Relaxed structures from a DFT study of RuO adsorbed on Ru(0001) precovered with 15.7 Si per nm²

They can include metastable forms and reference structures, such as a clean host or a free molecule. Learned potentials proposed many of the starting structures, and made any amorphous part.

A slab (ORu65Si16), relaxed in rev-vdW-DF2 with the first 32 atoms held:
82
Lattice="10.8425 0 0 -5.4212 9.3898 0 0 0 22.5" pbc="T T F"
Ru 0 1.565 6
Ru 2.711 1.565 6
Ru 5.421 1.565 6
Ru 8.132 1.565 6
Ru -1.355 3.912 6
Ru 1.355 3.912 6
Ru 4.066 3.912 6
Ru 6.777 3.912 6
Ru -2.711 6.26 6
Ru 0 6.26 6
Ru 2.711 6.26 6
Ru 5.421 6.26 6
Ru -4.066 8.607 6
Ru -1.355 8.607 6
Ru 1.355 8.607 6
Ru 4.066 8.607 6
Ru 1.355 0.783 8.138
Ru 4.066 0.783 8.138
Ru 6.777 0.783 8.138
Ru 9.487 0.783 8.138
Ru 0 3.13 8.138
Ru 2.711 3.13 8.138
Ru 5.421 3.13 8.138
Ru 8.132 3.13 8.138
Ru -1.355 5.477 8.138
Ru 1.355 5.477 8.138
Ru 4.066 5.477 8.138
Ru 6.777 5.477 8.138
Ru -2.711 7.825 8.138
Ru 0 7.825 8.138
Ru 2.711 7.825 8.138
Ru 5.421 7.825 8.138
Ru 2.71 1.566 10.231
Ru 5.429 1.56 10.23
Ru 8.139 1.564 10.242
Ru 4.059 3.914 10.236
Ru 0.004 6.254 10.242
Ru 2.732 6.259 10.24
Ru -4.071 8.613 10.236
Ru -1.347 8.603 10.23
Ru 1.359 8.605 10.235
Ru 4.078 8.589 10.24
Ru 0.003 1.582 10.25
Ru -1.344 3.906 10.253
Ru 1.342 3.901 10.25
Ru 6.787 3.916 10.264
Ru -2.708 6.249 10.264
Ru 5.442 6.248 10.28
Ru 1.347 0.798 12.379
Ru 4.07 0.78 12.386
Ru 6.769 0.773 12.376
Ru 9.489 0.75 12.371
Ru 2.694 3.129 12.379
Ru 5.376 3.119 12.36
Ru 8.126 3.097 12.431
Ru -1.33 5.499 12.431
Ru 1.384 5.492 12.371
Ru 4.076 5.469 12.433
Ru 0.005 7.836 12.376
Ru 2.709 7.826 12.383
Ru 5.433 7.821 12.433
Ru -2.724 7.87 12.36
Ru 6.79 5.469 12.45
Ru 0.001 3.129 12.56
Si 6.67 3.551 14.293
Si -1.444 3.964 14.299
Si -2.453 6.533 14.292
Si 8.145 1.428 14.384
Si -0.04 1.487 14.429
Si 2.756 1.539 14.403
Si 5.381 1.491 14.425
Si 3.972 3.864 14.412
Si 1.403 3.986 14.429
Si 0.125 6.317 14.384
Si 2.766 6.28 14.411
Si 5.359 6.296 14.435
Si 4.076 8.549 14.411
Si 1.361 8.604 14.402
Si -4.071 8.714 14.412
Si -1.312 8.678 14.424
Ru 7.071 5.307 15.609
O -1.855 4.201 15.842

A slab (ORu65Si16), relaxed in rev-vdW-DF2 with the first 32 atoms held:
82
Lattice="10.8425 0 0 -5.4212 9.3898 0 0 0 22.5" pbc="T T F"
Ru 0 1.565 6
Ru 2.711 1.565 6
Ru 5.421 1.565 6
Ru 8.132 1.565 6
Ru -1.355 3.912 6
Ru 1.355 3.912 6
Ru 4.066 3.912 6
Ru 6.777 3.912 6
Ru -2.711 6.26 6
Ru 0 6.26 6
Ru 2.711 6.26 6
Ru 5.421 6.26 6
Ru -4.066 8.607 6
Ru -1.355 8.607 6
Ru 1.355 8.607 6
Ru 4.066 8.607 6
Ru 1.355 0.783 8.138
Ru 4.066 0.783 8.138
Ru 6.777 0.783 8.138
Ru 9.487 0.783 8.138
Ru 0 3.13 8.138
Ru 2.711 3.13 8.138
Ru 5.421 3.13 8.138
Ru 8.132 3.13 8.138
Ru -1.355 5.477 8.138
Ru 1.355 5.477 8.138
Ru 4.066 5.477 8.138
Ru 6.777 5.477 8.138
Ru -2.711 7.825 8.138
Ru 0 7.825 8.138
Ru 2.711 7.825 8.138
Ru 5.421 7.825 8.138
Ru 2.737 1.563 10.229
Ru -1.363 3.907 10.247
Ru 1.351 3.903 10.246
Ru 4.055 3.919 10.236
Ru 5.436 6.238 10.229
Ru -2.712 6.279 10.245
Ru 0.003 6.258 10.226
Ru 2.717 6.268 10.246
Ru -4.049 8.597 10.215
Ru -1.372 8.599 10.245
Ru 1.356 8.617 10.247
Ru 8.164 1.546 10.296
Ru -0.006 1.566 10.262
Ru 5.451 1.561 10.252
Ru 6.795 3.889 10.252
Ru 4.062 8.612 10.262
Ru 1.408 0.788 12.327
Ru 5.443 7.777 12.327
Ru 4.095 0.792 12.391
Ru 2.707 3.139 12.378
Ru 5.399 3.143 12.356
Ru -0.012 3.163 12.405
Ru 6.782 5.447 12.391
Ru -1.364 5.506 12.355
Ru 1.352 5.48 12.389
Ru 4.056 5.476 12.378
Ru -0.029 7.818 12.355
Ru 2.676 7.819 12.405
Ru 9.559 0.741 12.502
Ru 6.779 0.766 12.509
Ru 8.147 3.136 12.509
Ru -2.745 7.845 12.556
Si 8.198 1.526 14.308
Si 0.474 1.758 14.291
Si 4.137 8.1 14.292
Si 2.953 1.604 14.412
Si 5.464 1.663 14.408
Si 6.714 3.826 14.408
Si 1.297 4.013 14.44
Si 3.939 3.985 14.387
Si -1.421 4.136 14.432
Si 5.509 6.029 14.412
Si 0.004 6.258 14.382
Si 2.595 6.26 14.441
Si 1.129 8.553 14.432
Si -4.266 8.723 14.388
Si -2.749 6.296 14.451
Si -1.406 8.623 14.451
Ru 10.16 0.395 15.626
O 8.389 1.415 15.92
